Relaxed crystal structures

Au3PSe4 (Pmn21), relaxed in r2SCAN:
{"group": "Pmn2_1", "cell": {"a": 7.928, "b": 7.341, "c": 6.792}, "sites": [["Au", "2a", 0, 0.1423, 0], ["Au", "4b", 0.2015, 0.2366, 0.3503], ["P", "2a", 0, 0.8085, 0.4181], ["Se", "2a", 0, 0.0823, 0.5807], ["Se", "2a", 0, 0.795, 0.0901], ["Se", "4b", 0.2286, 0.6484, 0.5179]]}

Au3PSe4 (P-3m1), relaxed in r2SCAN:
{"group": "P-3m1", "cell": {"a": 9.936, "c": 6.308}, "sites": [["Au", "6g", 0.3158, 0, 0], ["P", "2d", "1/3", "2/3", 0.0942], ["Se", "2d", "1/3", "2/3", 0.7638], ["Se", "6i", 0.2128, 0.7872, 0.2547]]}

Au3AsSe4 (Pmn21), relaxed in r2SCAN:
{"group": "Pmn2_1", "cell": {"a": 7.974, "b": 7.482, "c": 6.77}, "sites": [["Au", "2a", 0, 0.1532, 0], ["Au", "4b", 0.1986, 0.2469, 0.3551], ["As", "2a", 0, 0.8181, 0.4069], ["Se", "2a", 0, 0.1009, 0.5944], ["Se", "2a", 0, 0.8043, 0.048], ["Se", "4b", 0.2362, 0.6432, 0.5154]]}
